Relaxed point defects in Sn2Ge9Si4 (C2221)

Each is one defect in a periodic cell, named by the atoms that it adds and removes. Nearby atoms may have rearranged, and its site needn't be the most stable one. Unless it was free, the lattice is the bulk crystal's, which may come from another functional.

One interstitial Sn atom (Ge72Si32Sn17, charge +1, atomic moments summing to 0.5 μB), relaxed in r2SCAN+rVV10:
121
Lattice="11.2701 0 0 5.635 0 11.2228 2.8175 -22.3755 5.6114" pbc="T T T"
Ge 11.286 -5.556 1.413
Ge 5.626 -5.545 1.417
Ge 2.809 -2.857 1.4
Ge 8.474 -2.932 1.396
Sn 12.114 -1.353 2.341
Sn 6.726 -1.323 2.399
Ge 4.223 -9.759 2.834
Ge 9.857 -9.751 2.829
Ge 1.405 -7.037 2.799
Ge 7.022 -7.034 2.8
Si 9.831 -4.269 2.866
Si 4.187 -4.216 2.865
Sn 3.569 -0.061 2.872
Ge 8.459 -16.805 4.246
Si 5.644 -13.955 4.239
Si 11.275 -13.955 4.234
Ge 2.829 -11.198 4.231
Ge 8.464 -11.189 4.23
Si 5.644 -8.4 4.221
Si 11.286 -8.399 4.216
Ge 2.836 -5.658 4.213
Ge 8.457 -5.674 4.221
Ge 5.671 -2.876 4.207
Ge 11.27 -2.911 4.222
Ge 2.823 -16.785 4.253
Ge 7.076 -15.314 5.622
Ge 12.707 -15.301 5.628
Ge 9.883 -12.591 5.646
Ge 12.703 -9.754 5.617
Ge 7.066 -9.749 5.621
Ge 4.263 -7.033 5.636
Ge 9.899 -7.044 5.633
Si 7.105 -4.246 5.576
Si 12.74 -4.248 5.57
Si 4.28 -18.097 5.694
Si 9.914 -18.105 5.697
Ge 4.251 -12.593 5.65
Sn 4.644 -1.319 6.016
Sn 10.269 -1.347 6.034
Ge 14.075 -19.442 7.02
Ge 11.269 -16.669 7.043
Si 8.461 -13.949 7.038
Si 14.101 -13.949 7.046
Ge 5.651 -11.151 7.037
Ge 11.287 -11.154 7.036
Si 8.469 -8.388 7.029
Si 14.103 -8.391 7.022
Ge 11.29 -5.562 7.011
Ge 5.648 -5.546 7.018
Ge 8.474 -2.903 7.029
Ge 14.109 -2.883 7.003
Ge 8.481 -19.481 7.056
Ge 5.65 -16.684 7.051
Sn 6.689 -1.326 8.02
Sn 12.331 -1.302 8.012
Si 7.007 -18.13 8.396
Si 12.642 -18.09 8.389
Ge 7.043 -12.595 8.431
Ge 12.678 -12.596 8.436
Ge 9.861 -9.754 8.444
Ge 15.495 -9.752 8.442
Ge 7.031 -7.033 8.409
Ge 12.672 -7.043 8.408
Ge 9.836 -15.312 8.469
Ge 15.486 -15.314 8.468
Si 9.828 -4.279 8.458
Si 15.465 -4.241 8.457
Sn 9.503 -21.03 8.888
Sn 14.973 -20.999 8.881
Ge 14.097 -16.8 9.848
Si 5.644 -13.951 9.845
Si 11.278 -13.96 9.846
Ge 8.467 -11.194 9.841
Ge 14.097 -11.187 9.842
Si 5.651 -8.4 9.831
Si 11.281 -8.395 9.834
Ge 8.463 -5.667 9.837
Ge 14.113 -5.672 9.819
Ge 11.339 -2.957 9.754
Ge 5.651 -2.887 9.798
Ge 5.629 -19.475 9.87
Ge 11.289 -19.432 9.865
Ge 8.445 -16.804 9.851
Sn 13.008 -21.035 10.932
Sn 7.496 -20.968 10.969
Ge 7.071 -15.307 11.231
Ge 12.716 -15.309 11.232
Ge 7.068 -9.754 11.23
Ge 12.7 -9.749 11.235
Ge 15.536 -7.041 11.249
Si 12.731 -4.282 11.186
Si 7.077 -4.242 11.171
Si 9.918 -18.076 11.305
Si 15.53 -18.1 11.319
Ge 9.885 -12.597 11.258
Ge 15.518 -12.591 11.256
Ge 9.891 -7.041 11.256
Sn 10.337 -1.377 11.538
Sn 15.783 -1.323 11.51
Ge 11.285 -11.156 12.648
Ge 16.917 -11.152 12.645
Si 8.467 -8.396 12.641
Si 14.098 -8.382 12.639
Ge 14.098 -19.458 12.677
Ge 8.518 -19.389 12.735
Ge 11.286 -16.665 12.667
Ge 16.908 -16.669 12.655
Si 8.462 -13.95 12.651
Si 14.1 -13.947 12.651
Si 12.641 -18.104 14.018
Si 18.269 -18.072 14.028
Ge 12.677 -12.598 14.046
Ge 18.308 -12.597 14.042
Ge 9.842 -15.306 14.083
Ge 15.47 -15.312 14.083
Sn 9.501 -21.046 14.483
Sn 15.104 -21.025 14.476
Ge 16.901 -19.449 15.448
Ge 11.284 -19.46 15.479
Sn 18.703 -21.011 16.431
Sn 13.076 -21.038 16.477

One interstitial Ge atom (Ge73Si32Sn16, charge +2), relaxed in r2SCAN+rVV10:
121
Lattice="11.2701 0 0 5.635 0 11.2228 2.8175 -22.3755 5.6114" pbc="T T T"
Sn 4.647 -1.386 0.396
Sn 10.26 -1.358 0.388
Ge 5.64 -5.556 1.393
Ge 2.831 -2.916 1.39
Ge 8.464 -2.912 1.382
Sn 6.683 -1.348 2.399
Sn 12.311 -1.326 2.364
Ge 4.21 -9.766 2.806
Ge 9.846 -9.768 2.805
Ge 12.657 -7.054 2.775
Ge 7.023 -7.05 2.772
Si 4.189 -4.262 2.849
Si 9.817 -4.276 2.831
Ge 11.325 -2.942 4.136
Si 5.616 -13.963 4.203
Si 11.253 -13.965 4.202
Ge 2.809 -11.204 4.2
Ge 8.447 -11.202 4.201
Si 5.635 -8.408 4.194
Si 11.27 -8.411 4.196
Ge 2.827 -5.689 4.192
Ge 8.456 -5.684 4.196
Ge 5.638 -2.896 4.194
Si 7.072 -4.27 5.538
Ge 7.044 -15.32 5.586
Ge 12.682 -15.325 5.581
Ge 4.223 -12.607 5.618
Ge 9.861 -12.605 5.618
Ge 7.052 -9.761 5.592
Ge 12.686 -9.766 5.595
Ge 4.253 -7.052 5.619
Ge 9.89 -7.049 5.617
Si 12.741 -4.266 5.554
Si 4.223 -18.11 5.673
Si 9.87 -18.098 5.658
Sn 10.281 -1.378 5.938
Sn 4.639 -1.33 6
Ge 14.065 -19.48 7.025
Ge 8.434 -19.448 7.021
Ge 5.61 -16.686 7.01
Ge 11.252 -16.683 7.014
Si 8.438 -13.963 7.007
Si 14.069 -13.968 7.008
Ge 5.63 -11.166 7.004
Ge 11.263 -11.165 7.009
Si 8.454 -8.4 7.002
Si 14.088 -8.403 7.002
Ge 5.636 -5.564 7.004
Ge 11.277 -5.561 7
Ge 8.471 -2.929 6.972
Ge 14.122 -2.909 6.992
Sn 6.688 -1.333 8.02
Sn 12.322 -1.339 7.998
Si 6.972 -18.103 8.367
Si 12.614 -18.112 8.361
Ge 9.82 -15.318 8.435
Ge 15.445 -15.328 8.44
Ge 7.02 -12.608 8.401
Ge 12.655 -12.609 8.405
Ge 9.846 -9.762 8.42
Ge 15.481 -9.766 8.415
Ge 7.023 -7.049 8.388
Ge 12.664 -7.046 8.387
Si 9.833 -4.261 8.453
Si 15.472 -4.257 8.463
Sn 9.446 -21.056 8.792
Sn 15.133 -21.046 8.796
Ge 5.623 -19.471 9.826
Ge 11.226 -19.461 9.792
Ge 8.437 -16.806 9.814
Ge 14.059 -16.818 9.823
Si 5.615 -13.966 9.81
Si 11.255 -13.967 9.818
Ge 8.446 -11.204 9.812
Ge 14.081 -11.201 9.809
Si 5.635 -8.412 9.806
Si 11.271 -8.404 9.808
Ge 8.459 -5.681 9.804
Ge 14.1 -5.679 9.81
Ge 5.665 -2.905 9.818
Ge 11.293 -2.91 9.791
Sn 13.033 -21.048 10.75
Sn 7.423 -21.053 10.787
Ge 7.039 -15.329 11.191
Ge 12.683 -15.324 11.206
Ge 9.857 -12.61 11.231
Ge 15.493 -12.603 11.227
Ge 7.052 -9.765 11.204
Ge 12.683 -9.765 11.204
Ge 15.521 -7.058 11.228
Ge 9.89 -7.045 11.234
Si 7.1 -4.271 11.172
Si 12.731 -4.265 11.158
Si 9.888 -18.111 11.266
Si 15.515 -18.128 11.266
Ge 8.416 -19.463 12.581
Ge 14.062 -19.505 12.638
Ge 11.251 -16.694 12.625
Ge 16.866 -16.686 12.623
Si 8.431 -13.972 12.617
Si 14.069 -13.956 12.619
Ge 11.261 -11.168 12.617
Ge 16.901 -11.167 12.616
Si 8.454 -8.403 12.613
Si 14.087 -8.408 12.613
Ge 16.908 -5.572 12.608
Ge 12.162 -21.85 13.683
Si 12.621 -18.119 13.981
Si 18.255 -18.104 13.952
Ge 9.824 -15.325 14.046
Ge 15.446 -15.313 14.047
Ge 12.653 -12.603 14.017
Ge 18.291 -12.61 14.014
Sn 15.14 -21.06 14.464
Sn 9.341 -21.002 14.453
Ge 11.256 -19.472 15.448
Ge 16.901 -19.419 15.443
Ge 8.431 -16.813 15.419
Ge 14.064 -16.801 15.427
Sn 13.062 -21.088 16.458
Sn 18.613 -21.05 16.495

One interstitial Ge atom (Ge73Si32Sn16, charge -2, atomic moments summing to 0.9 μB), loosely relaxed in r2SCAN+rVV10:
121
Lattice="11.2701 0 0 5.635 0 11.2228 2.8175 -22.3755 5.6114" pbc="T T T"
Sn 10.214 -1.362 0.448
Ge 2.879 -2.852 1.248
Ge 11.219 -5.552 1.404
Ge 8.282 -2.719 1.542
Ge 5.996 -1.4 1.764
Sn 12.328 -1.393 2.394
Ge 4.205 -9.771 2.802
Ge 9.841 -9.779 2.796
Ge 7.016 -7.053 2.786
Ge 12.637 -7.045 2.767
Si 4.186 -4.213 2.763
Si 9.785 -4.191 2.855
Ge 5.665 -2.746 3.991
Sn 8.14 -1.298 3.971
Si 5.627 -13.995 4.2
Si 11.267 -13.997 4.2
Ge 2.809 -11.213 4.201
Ge 8.444 -11.222 4.194
Si 5.625 -8.413 4.2
Si 11.252 -8.409 4.189
Ge 2.821 -5.646 4.151
Ge 8.424 -5.634 4.196
Ge 11.27 -2.873 4.259
Sn 7.454 -21.209 5.33
Si 7.053 -4.152 5.49
Si 4.288 -18.174 5.641
Ge 7.063 -15.355 5.585
Ge 12.703 -15.361 5.582
Ge 4.229 -12.627 5.613
Ge 9.867 -12.629 5.61
Ge 7.043 -9.78 5.591
Ge 12.679 -9.761 5.593
Ge 4.235 -7.032 5.6
Ge 9.849 -7.048 5.596
Si 12.705 -4.29 5.55
Si 9.905 -18.155 5.665
Sn 4.604 -1.387 5.927
Sn 10.471 -1.324 6.245
Ge 8.484 -19.529 7.038
Ge 14.093 -19.51 7.009
Ge 5.636 -16.736 7.006
Ge 11.274 -16.731 7.015
Si 8.448 -13.988 7.006
Si 14.087 -13.995 7.007
Ge 5.627 -11.183 7.008
Ge 11.267 -11.184 7.001
Si 8.441 -8.412 6.996
Si 14.078 -8.386 7.001
Ge 11.247 -5.589 6.988
Ge 5.64 -5.537 6.973
Ge 14.115 -2.965 6.972
Ge 8.478 -2.848 6.994
Sn 6.602 -1.346 7.971
Sn 12.495 -1.382 8.223
Si 7.01 -18.163 8.362
Si 12.617 -18.184 8.375
Ge 9.833 -15.356 8.429
Ge 15.469 -15.368 8.433
Ge 7.024 -12.631 8.401
Ge 12.663 -12.631 8.397
Ge 9.84 -9.779 8.407
Ge 15.477 -9.76 8.41
Ge 7.017 -7.037 8.37
Ge 12.641 -7.042 8.4
Si 9.856 -4.247 8.448
Si 15.448 -4.287 8.456
Sn 9.424 -21.293 8.754
Sn 15.098 -21.092 8.818
Ge 11.203 -19.586 9.769
Ge 5.635 -19.513 9.812
Ge 8.454 -16.855 9.816
Ge 14.075 -16.866 9.812
Si 5.629 -14 9.812
Si 11.264 -13.994 9.811
Ge 8.439 -11.213 9.81
Ge 14.083 -11.213 9.805
Si 5.615 -8.385 9.805
Si 11.252 -8.417 9.805
Ge 8.438 -5.648 9.796
Ge 14.026 -5.623 9.843
Ge 5.585 -2.902 9.812
Ge 11.182 -2.838 9.917
Sn 9.057 -1.345 10.383
Sn 7.445 -21.083 10.797
Sn 13.068 -21.097 10.813
Ge 7.066 -15.359 11.195
Ge 12.694 -15.363 11.192
Ge 9.863 -12.628 11.222
Ge 15.501 -12.63 11.219
Ge 7.034 -9.764 11.198
Ge 12.673 -9.78 11.201
Ge 9.858 -7.05 11.213
Ge 15.475 -7.035 11.231
Si 7.033 -4.268 11.179
Si 9.912 -18.175 11.254
Si 15.538 -18.158 11.271
Si 12.666 -4.184 11.258
Ge 8.469 -19.522 12.623
Ge 14.075 -19.51 12.615
Ge 11.266 -16.738 12.614
Ge 16.903 -16.728 12.62
Si 8.449 -13.992 12.619
Si 14.082 -13.995 12.613
Ge 11.259 -11.186 12.617
Ge 16.899 -11.188 12.612
Si 8.436 -8.406 12.61
Si 14.069 -8.414 12.613
Ge 11.253 -5.589 12.616
Si 12.63 -18.158 13.979
Si 18.272 -18.162 13.964
Ge 9.836 -15.363 14.039
Ge 15.468 -15.358 14.043
Ge 12.66 -12.634 14.008
Ge 18.3 -12.629 14.011
Sn 9.51 -21.068 14.441
Sn 15.055 -21.049 14.488
Ge 16.909 -19.507 15.432
Ge 8.456 -16.862 15.422
Ge 14.083 -16.854 15.427
Ge 11.359 -19.544 15.48
Sn 18.727 -21.079 16.415

One interstitial Ge atom (Ge73Si32Sn16, charge -4), relaxed in r2SCAN+rVV10:
121
Lattice="11.2701 0 0 5.635 0 11.2228 2.8175 -22.3755 5.6114" pbc="T T T"
Sn 10.205 -1.4 0.439
Ge 3.035 -2.694 1.226
Ge 5.635 -5.592 1.402
Ge 11.278 -5.549 1.396
Ge 5.619 -1.36 1.394
Ge 8.269 -2.715 1.584
Sn 12.352 -1.392 2.354
Ge 4.22 -9.771 2.813
Ge 9.853 -9.767 2.811
Ge 1.393 -7.051 2.776
Ge 7.037 -7.042 2.803
Si 4.203 -4.195 2.757
Si 9.813 -4.208 2.816
Ge 5.703 -2.718 3.942
Sn 8.029 -1.321 3.882
Si 5.628 -13.994 4.215
Si 11.27 -14.001 4.211
Ge 2.814 -11.21 4.21
Ge 8.454 -11.218 4.206
Si 5.643 -8.412 4.209
Si 11.258 -8.39 4.2
Ge 2.85 -5.653 4.158
Ge 8.443 -5.61 4.207
Ge 11.294 -2.889 4.224
Sn 7.497 -21.349 5.369
Si 7.024 -4.153 5.498
Si 4.295 -18.189 5.642
Ge 7.063 -15.364 5.594
Ge 12.701 -15.37 5.595
Ge 4.231 -12.627 5.629
Ge 9.872 -12.632 5.62
Ge 7.053 -9.777 5.611
Ge 12.685 -9.751 5.602
Ge 4.253 -7.039 5.615
Ge 9.856 -7.034 5.615
Si 12.705 -4.312 5.555
Si 9.898 -18.157 5.665
Sn 4.452 -1.405 5.796
Sn 10.44 -1.334 6.181
Ge 8.456 -19.527 7.013
Ge 14.09 -19.508 7.019
Ge 5.629 -16.743 7.014
Ge 11.266 -16.738 7.02
Si 8.451 -13.993 7.013
Si 14.087 -13.998 7.017
Ge 5.626 -11.177 7.023
Ge 11.277 -11.184 7.009
Si 8.454 -8.405 7.012
Si 14.084 -8.374 7.01
Ge 5.666 -5.559 6.992
Ge 11.233 -5.56 7.026
Ge 14.084 -2.996 7.018
Ge 8.448 -2.806 7.008
Sn 6.448 -1.333 7.811
Sn 12.428 -1.398 8.204
Si 7.006 -18.163 8.368
Si 12.602 -18.192 8.389
Ge 9.832 -15.362 8.44
Ge 15.471 -15.37 8.441
Ge 7.031 -12.631 8.409
Ge 12.67 -12.631 8.411
Ge 9.857 -9.775 8.418
Ge 15.484 -9.745 8.426
Ge 7.048 -7.028 8.407
Ge 12.655 -7.033 8.408
Si 15.474 -4.308 8.475
Si 9.885 -4.147 8.522
Sn 9.404 -21.344 8.656
Sn 15.088 -21.097 8.83
Ge 11.144 -19.598 9.731
Ge 5.633 -19.517 9.821
Ge 8.45 -16.867 9.825
Ge 14.075 -16.876 9.814
Si 5.633 -14.001 9.819
Si 11.27 -14.002 9.821
Ge 8.453 -11.216 9.818
Ge 14.093 -11.21 9.817
Si 5.642 -8.388 9.824
Si 11.267 -8.409 9.813
Ge 8.47 -5.608 9.814
Ge 5.634 -2.887 9.788
Ge 14.054 -5.646 9.87
Ge 11.208 -2.71 10.076
Sn 8.871 -1.331 10.117
Sn 7.486 -21.068 10.764
Sn 13.023 -21.086 10.802
Ge 7.067 -15.366 11.202
Ge 12.698 -15.375 11.203
Ge 9.871 -12.636 11.231
Ge 15.508 -12.634 11.229
Ge 7.051 -9.772 11.215
Ge 12.684 -9.773 11.215
Ge 9.874 -7.043 11.219
Si 7.116 -4.196 11.215
Si 9.918 -18.182 11.259
Si 15.53 -18.171 11.281
Ge 15.516 -7.048 11.25
Si 12.698 -4.187 11.275
Ge 8.482 -19.529 12.637
Ge 14.06 -19.525 12.623
Ge 11.266 -16.75 12.631
Ge 16.902 -16.74 12.626
Si 8.454 -13.997 12.627
Si 14.087 -13.999 12.62
Ge 11.267 -11.19 12.626
Ge 16.904 -11.19 12.627
Si 8.458 -8.407 12.618
Si 14.082 -8.404 12.624
Si 12.621 -18.179 14.005
Si 18.275 -18.172 13.975
Ge 15.472 -15.363 14.049
Ge 12.667 -12.637 14.02
Ge 18.306 -12.634 14.022
Ge 9.841 -15.364 14.054
Sn 9.52 -21.098 14.455
Sn 15.057 -21.067 14.49
Ge 16.908 -19.516 15.441
Ge 8.459 -16.869 15.432
Ge 14.084 -16.858 15.427
Ge 11.391 -19.6 15.531
Sn 18.726 -21.095 16.43

One interstitial Ge atom (Ge73Si32Sn16, charge +1, atomic moments summing to 0.5 μB), loosely relaxed in r2SCAN+rVV10:
121
Lattice="11.2701 0 0 5.635 0 11.2228 2.8175 -22.3755 5.6114" pbc="T T T"
Sn 4.643 -1.361 0.409
Sn 10.255 -1.351 0.392
Ge 5.636 -5.555 1.393
Ge 2.827 -2.905 1.393
Ge 8.461 -2.915 1.382
Sn 6.683 -1.345 2.4
Sn 12.307 -1.315 2.374
Ge 4.212 -9.767 2.804
Ge 9.847 -9.764 2.805
Ge 7.02 -7.055 2.764
Ge 12.659 -7.051 2.777
Si 4.187 -4.253 2.849
Si 9.817 -4.275 2.832
Ge 11.306 -2.928 4.146
Si 5.623 -13.967 4.201
Si 11.259 -13.968 4.203
Ge 2.814 -11.205 4.2
Ge 8.447 -11.202 4.198
Si 5.634 -8.408 4.193
Si 11.27 -8.408 4.197
Ge 2.824 -5.68 4.194
Ge 8.455 -5.691 4.187
Ge 5.641 -2.892 4.194
Si 7.071 -4.281 5.526
Ge 7.052 -15.324 5.582
Ge 12.688 -15.331 5.583
Ge 4.229 -12.608 5.616
Ge 9.865 -12.604 5.614
Ge 7.053 -9.761 5.591
Ge 12.687 -9.765 5.593
Ge 4.25 -7.051 5.617
Ge 9.891 -7.044 5.618
Si 12.736 -4.256 5.554
Si 4.238 -18.108 5.687
Si 9.881 -18.107 5.652
Sn 10.321 -1.387 6
Sn 4.644 -1.327 6.003
Ge 8.427 -19.455 6.997
Ge 14.073 -19.482 7.025
Ge 5.619 -16.679 7.016
Ge 11.257 -16.692 7.017
Si 8.441 -13.962 7.002
Si 14.077 -13.968 7.005
Ge 5.633 -11.166 7.005
Ge 11.268 -11.167 7.006
Si 8.459 -8.402 7
Si 14.087 -8.402 7
Ge 5.643 -5.573 7.001
Ge 11.275 -5.552 7.002
Ge 8.459 -2.941 6.964
Ge 14.131 -2.908 6.992
Sn 6.685 -1.345 8.026
Sn 12.356 -1.346 8.02
Si 6.979 -18.11 8.362
Si 12.623 -18.12 8.366
Ge 9.824 -15.318 8.429
Ge 15.455 -15.319 8.442
Ge 7.026 -12.607 8.402
Ge 12.661 -12.612 8.401
Ge 9.851 -9.762 8.416
Ge 15.481 -9.764 8.413
Ge 7.029 -7.054 8.386
Ge 12.664 -7.042 8.386
Si 9.824 -4.255 8.455
Si 15.48 -4.259 8.451
Sn 9.446 -21.044 8.787
Sn 15.07 -21.046 8.838
Ge 5.606 -19.471 9.804
Ge 11.234 -19.469 9.803
Ge 8.44 -16.804 9.808
Ge 14.077 -16.816 9.819
Si 5.623 -13.961 9.816
Si 11.262 -13.97 9.814
Ge 8.453 -11.204 9.811
Ge 14.086 -11.205 9.807
Si 5.636 -8.411 9.805
Si 11.272 -8.401 9.808
Ge 8.459 -5.679 9.806
Ge 14.099 -5.669 9.806
Ge 5.659 -2.906 9.824
Ge 11.277 -2.895 9.801
Sn 7.408 -21.051 10.771
Sn 13.005 -21.055 10.836
Ge 7.056 -15.321 11.194
Ge 12.694 -15.326 11.198
Ge 9.869 -12.608 11.228
Ge 15.501 -12.601 11.231
Ge 7.054 -9.766 11.203
Ge 12.688 -9.765 11.198
Ge 15.522 -7.051 11.225
Ge 9.887 -7.045 11.234
Si 7.102 -4.267 11.174
Si 12.72 -4.259 11.157
Si 9.894 -18.101 11.258
Si 15.534 -18.113 11.27
Ge 14.082 -19.484 12.613
Ge 8.398 -19.441 12.555
Ge 11.264 -16.693 12.623
Ge 16.883 -16.673 12.621
Si 8.447 -13.967 12.618
Si 14.075 -13.957 12.617
Ge 11.268 -11.164 12.614
Ge 16.906 -11.165 12.62
Si 8.454 -8.404 12.613
Si 14.09 -8.406 12.607
Ge 16.911 -5.569 12.61
Ge 11.984 -22.038 13.784
Si 12.627 -18.13 13.97
Si 18.253 -18.102 13.957
Ge 9.83 -15.33 14.045
Ge 15.452 -15.314 14.047
Ge 12.657 -12.605 14.013
Ge 18.298 -12.612 14.014
Sn 9.323 -20.964 14.423
Sn 15.111 -21.048 14.436
Ge 11.226 -19.458 15.427
Ge 16.89 -19.445 15.426
Ge 8.441 -16.819 15.425
Ge 14.068 -16.811 15.421
Sn 13.045 -21.075 16.426
Sn 18.624 -21.048 16.482

One interstitial Ge atom (Ge73Si32Sn16, charge -1, atomic moments summing to 0.5 μB), relaxed in r2SCAN+rVV10:
121
Lattice="11.2701 0 0 5.635 0 11.2228 2.8175 -22.3755 5.6114" pbc="T T T"
Sn 10.193 -1.351 0.469
Ge 2.837 -2.847 1.248
Ge 8.293 -2.763 1.554
Ge 6.05 -1.393 1.86
Sn 12.313 -1.382 2.422
Si 4.167 -4.231 2.711
Ge 4.211 -9.776 2.797
Ge 9.847 -9.777 2.79
Ge 7.021 -7.057 2.775
Ge 12.653 -7.046 2.759
Si 9.807 -4.213 2.849
Ge 5.554 -2.771 4.024
Ge 2.825 -5.634 4.148
Sn 8.029 -1.454 4.069
Si 5.63 -13.998 4.192
Si 11.269 -13.991 4.194
Ge 2.812 -11.214 4.195
Ge 8.449 -11.219 4.188
Si 5.629 -8.412 4.192
Si 11.264 -8.408 4.183
Ge 8.435 -5.644 4.184
Ge 11.26 -2.882 4.268
Sn 7.431 -21.178 5.319
Si 7.093 -4.141 5.48
Si 4.284 -18.165 5.641
Ge 7.064 -15.353 5.582
Ge 12.7 -15.36 5.579
Ge 4.231 -12.63 5.605
Ge 9.872 -12.625 5.605
Ge 7.047 -9.779 5.582
Ge 12.689 -9.759 5.587
Ge 9.857 -7.052 5.592
Ge 4.249 -7.017 5.591
Si 12.71 -4.28 5.554
Si 9.902 -18.156 5.663
Sn 4.616 -1.369 5.997
Sn 10.443 -1.321 6.238
Ge 8.486 -19.534 7.04
Ge 14.09 -19.509 7.002
Ge 5.636 -16.732 7.004
Ge 11.269 -16.728 7.013
Si 8.451 -13.986 7.001
Si 14.086 -13.994 7.001
Ge 5.631 -11.184 6.997
Ge 11.272 -11.179 6.995
Si 8.445 -8.412 6.987
Si 14.091 -8.384 6.996
Ge 11.26 -5.597 6.983
Ge 5.643 -5.505 6.963
Ge 14.103 -2.953 6.987
Ge 8.491 -2.863 7.049
Sn 6.636 -1.348 8.045
Sn 12.474 -1.369 8.211
Si 7.01 -18.163 8.355
Si 12.61 -18.19 8.366
Ge 9.832 -15.353 8.427
Ge 15.464 -15.368 8.428
Ge 7.024 -12.632 8.393
Ge 12.665 -12.627 8.39
Ge 9.842 -9.779 8.402
Ge 15.486 -9.763 8.402
Ge 7.03 -7.019 8.351
Ge 12.648 -7.05 8.396
Si 9.888 -4.263 8.463
Si 15.443 -4.274 8.456
Sn 9.39 -21.288 8.793
Sn 15.096 -21.078 8.818
Ge 11.206 -19.603 9.764
Ge 5.628 -19.5 9.81
Ge 8.454 -16.856 9.81
Ge 14.067 -16.865 9.807
Si 5.627 -14 9.806
Si 11.265 -13.99 9.804
Ge 8.442 -11.216 9.801
Ge 14.087 -11.212 9.799
Si 5.623 -8.378 9.786
Si 11.256 -8.422 9.799
Ge 8.446 -5.646 9.796
Ge 14.035 -5.631 9.834
Ge 5.563 -2.905 9.842
Ge 11.188 -2.833 9.917
Sn 9.083 -1.337 10.421
Sn 7.411 -21.08 10.821
Sn 13.075 -21.084 10.827
Si 9.907 -18.185 11.243
Ge 7.068 -15.356 11.188
Ge 12.694 -15.358 11.185
Ge 9.865 -12.626 11.215
Ge 15.503 -12.628 11.214
Ge 7.04 -9.76 11.184
Ge 12.675 -9.783 11.196
Ge 9.861 -7.057 11.206
Ge 15.479 -7.044 11.218
Si 7.027 -4.276 11.175
Si 12.677 -4.184 11.239
Si 15.535 -18.148 11.269
Ge 8.46 -19.515 12.622
Ge 14.089 -19.505 12.624
Ge 11.265 -16.741 12.598
Ge 16.905 -16.72 12.617
Si 8.452 -13.991 12.612
Si 14.084 -13.995 12.608
Ge 11.263 -11.19 12.612
Ge 16.902 -11.181 12.601
Si 8.446 -8.413 12.605
Si 14.074 -8.418 12.604
Ge 11.267 -5.594 12.595
Ge 16.863 -5.572 12.614
Si 12.63 -18.15 13.97
Si 18.27 -18.152 13.964
Ge 9.837 -15.365 14.029
Ge 15.47 -15.354 14.041
Ge 7.032 -12.625 14.002
Ge 12.665 -12.635 14.004
Sn 9.501 -21.051 14.443
Sn 15.054 -21.046 14.499
Ge 16.908 -19.499 15.429
Ge 8.456 -16.855 15.42
Ge 14.084 -16.85 15.424
Ge 11.347 -19.525 15.469
Sn 18.718 -21.075 16.414
